Relaxed surfaces of NbGa2 (Fddd)

Miller indices refer to the conventional cell with roughly a = 8.7 Å, b = 5.0 Å, c = 9.0 Å. A slab's termination, or an adsorbate's site, needn't be the most stable one. Unless it was free, the lattice is the bulk crystal's, which may come from another functional.

A (111) slab (12 Ga and 6 Nb atoms), relaxed in RPBE with the first 8 atoms held:
18
Lattice="5.0556 0 0 -1.3279 5.1096 0 0 0 26.4469" pbc="T T F"
Ga 1.258 4.468 11.045
Ga 1.27 1.744 11.396
Ga 3.798 3.814 12.397
Nb 3.856 1.102 12.723
Nb 1.328 3.172 13.724
Ga 1.386 0.46 14.05
Ga 3.914 2.53 15.051
Ga 2.598 4.916 15.401
Ga 3.69 2.804 7.715
Ga 2.504 0.586 8.491
Nb 1.114 2.993 8.764
Nb 0.051 0.013 9.495
Ga 3.79 2.372 10.256
Ga 1.394 1.902 16.191
Nb 0.077 4.261 16.952
Nb 4.069 1.281 17.682
Ga 2.679 3.687 17.956
Ga 1.493 1.47 18.732

A (111) slab (12 Ga and 6 Nb atoms), relaxed in RPBE with the first 9 atoms held:
18
Lattice="5.0556 0 0 -1.3279 5.1096 0 0 0 26.4469" pbc="T T F"
Ga 3.69 2.804 6.465
Ga 2.504 0.586 7.241
Nb 1.114 2.993 7.514
Nb 0.051 0.013 8.245
Ga 3.79 2.372 9.006
Ga 1.258 4.468 9.795
Ga 1.27 1.744 10.146
Ga 3.798 3.814 11.147
Nb 3.856 1.102 11.473
Nb 1.305 3.107 12.475
Ga 1.357 0.376 12.771
Ga 3.867 2.582 13.84
Ga 2.5 4.948 14.167
Ga 1.34 1.85 14.924
Nb 0.03 4.223 15.756
Nb 4.013 1.304 16.45
Ga 2.618 3.705 16.716
Ga 1.427 1.499 17.475

A (111) slab with H added as an adsorbate (24 Ga, 1 H and 12 Nb atoms), relaxed in RPBE with the first 18 atoms held:
37
Lattice="3.7277 5.1096 0 -6.3835 5.1096 0 0 0 26.4469" pbc="T T F"
Ga -1.365 2.804 6.465
Ga -2.693 7.913 6.465
Ga -3.879 5.696 7.241
Ga 1.176 5.696 7.241
Nb 1.114 2.993 7.514
Nb -0.214 8.103 7.514
Nb -6.333 5.123 8.245
Nb -1.277 5.123 8.245
Ga -1.266 2.372 9.006
Ga -2.594 7.482 9.006
Ga -3.798 4.468 9.795
Ga 1.258 4.468 9.795
Ga 1.27 1.744 10.146
Ga -0.058 6.853 10.146
Ga -1.258 3.814 11.147
Ga -2.586 8.923 11.147
Nb -1.2 1.102 11.473
Nb -2.528 6.211 11.473
Nb -3.75 3.117 12.48
Nb 1.301 3.11 12.482
Ga 0.037 5.506 12.714
Ga -5.036 5.492 12.752
Ga -1.179 2.584 13.833
Ga -2.522 7.693 13.805
Ga -2.534 4.965 14.149
Ga 2.469 4.961 14.186
Ga -4.972 6.926 14.942
Ga 0.069 6.926 14.921
Nb -5.044 4.163 15.694
Nb 0.001 4.149 15.796
Nb -2.289 6.47 16.438
Nb -0.95 1.372 16.478
Ga -2.507 3.731 16.697
Ga 2.618 3.707 16.701
H 0.052 2.818 17.254
Ga -4.761 6.355 17.544
Ga 0.187 6.547 17.49

A (111) slab with H added as an adsorbate (24 Ga, 1 H and 12 Nb atoms), relaxed in RPBE with the first 18 atoms held:
37
Lattice="3.7277 5.1096 0 -6.3835 5.1096 0 0 0 26.4469" pbc="T T F"
Ga -1.365 2.804 6.465
Ga -2.693 7.913 6.465
Ga -3.879 5.696 7.241
Ga 1.176 5.696 7.241
Nb 1.114 2.993 7.514
Nb -0.214 8.103 7.514
Nb -6.333 5.123 8.245
Nb -1.277 5.123 8.245
Ga -1.266 2.372 9.006
Ga -2.594 7.482 9.006
Ga -3.798 4.468 9.795
Ga 1.258 4.468 9.795
Ga 1.27 1.744 10.146
Ga -0.058 6.853 10.146
Ga -1.258 3.814 11.147
Ga -2.586 8.923 11.147
Nb -1.2 1.102 11.473
Nb -2.528 6.211 11.473
Nb -3.762 3.11 12.488
Nb 1.3 3.118 12.462
Ga -5.017 5.498 12.766
Ga 0.036 5.497 12.788
Ga -1.214 2.545 13.825
Ga -2.501 7.674 13.863
Ga -2.512 4.938 14.142
Ga 2.512 4.946 14.129
Ga -5.004 6.948 14.902
Ga -0.048 6.949 14.975
Nb 0.044 4.155 15.675
Nb -4.973 4.324 15.673
Nb -0.988 1.252 16.426
Nb -2.337 6.282 16.51
Ga -3.684 8.754 16.639
Ga -2.424 3.588 16.687
Ga 0.291 6.282 17.544
Ga -4.908 6.596 17.464
H -1.268 6.836 18.069

A (111) slab with H added as an adsorbate (24 Ga, 1 H and 12 Nb atoms), relaxed in RPBE with the first 18 atoms held:
37
Lattice="3.7277 5.1096 0 -6.3835 5.1096 0 0 0 26.4469" pbc="T T F"
Ga -1.365 2.804 6.465
Ga -2.693 7.913 6.465
Ga -3.879 5.696 7.241
Ga 1.176 5.696 7.241
Nb 1.114 2.993 7.514
Nb -0.214 8.103 7.514
Nb -6.333 5.123 8.245
Nb -1.277 5.123 8.245
Ga -1.266 2.372 9.006
Ga -2.594 7.482 9.006
Ga -3.798 4.468 9.795
Ga 1.258 4.468 9.795
Ga 1.27 1.744 10.146
Ga -0.058 6.853 10.146
Ga -1.258 3.814 11.147
Ga -2.586 8.923 11.147
Nb -1.2 1.102 11.473
Nb -2.528 6.211 11.473
Nb -3.744 3.105 12.463
Nb 1.314 3.103 12.49
Ga -5.02 5.481 12.792
Ga 0.052 5.482 12.792
Ga -1.193 2.615 13.829
Ga -2.521 7.673 13.842
Ga -2.556 4.952 14.131
Ga 2.556 4.914 14.173
Ga 1.249 1.837 14.945
Ga -0.034 6.955 14.911
Nb -4.998 4.218 15.714
Nb 0.122 4.305 15.684
Nb -2.434 6.309 16.438
Nb -1.148 1.072 16.565
Ga -2.34 3.61 16.601
Ga -3.692 8.72 16.905
Ga -5.024 6.546 17.489
Ga -0.006 6.667 17.485
H 2.515 5.122 18.093

A (111) slab (24 Ga and 12 Nb atoms), relaxed in RPBE with the first 18 atoms held:
36
Lattice="3.7277 5.1096 0 -6.3835 5.1096 0 0 0 26.4469" pbc="T T F"
Ga -1.365 2.804 6.465
Ga -2.693 7.913 6.465
Ga -3.879 5.696 7.241
Ga 1.176 5.696 7.241
Nb 1.114 2.993 7.514
Nb -0.214 8.103 7.514
Nb -6.333 5.123 8.245
Nb -1.277 5.123 8.245
Ga -1.266 2.372 9.006
Ga -2.594 7.482 9.006
Ga -3.798 4.468 9.795
Ga 1.258 4.468 9.795
Ga 1.27 1.744 10.146
Ga -0.058 6.853 10.146
Ga -1.258 3.814 11.147
Ga -2.586 8.923 11.147
Nb -1.2 1.102 11.473
Nb -2.528 6.211 11.473
Nb -3.759 3.115 12.468
Nb 1.298 3.116 12.468
Ga -5.026 5.497 12.784
Ga 0.029 5.497 12.784
Ga -1.194 2.579 13.848
Ga -2.523 7.688 13.85
Ga -2.55 4.943 14.147
Ga 2.504 4.945 14.148
Ga 1.308 1.875 14.926
Ga -0.022 6.985 14.926
Nb -5.01 4.282 15.735
Nb 0.044 4.281 15.736
Nb -1.07 1.224 16.451
Nb -2.399 6.331 16.45
Ga -2.411 3.648 16.693
Ga 2.644 3.65 16.691
Ga -4.979 6.602 17.48
Ga 0.074 6.603 17.478
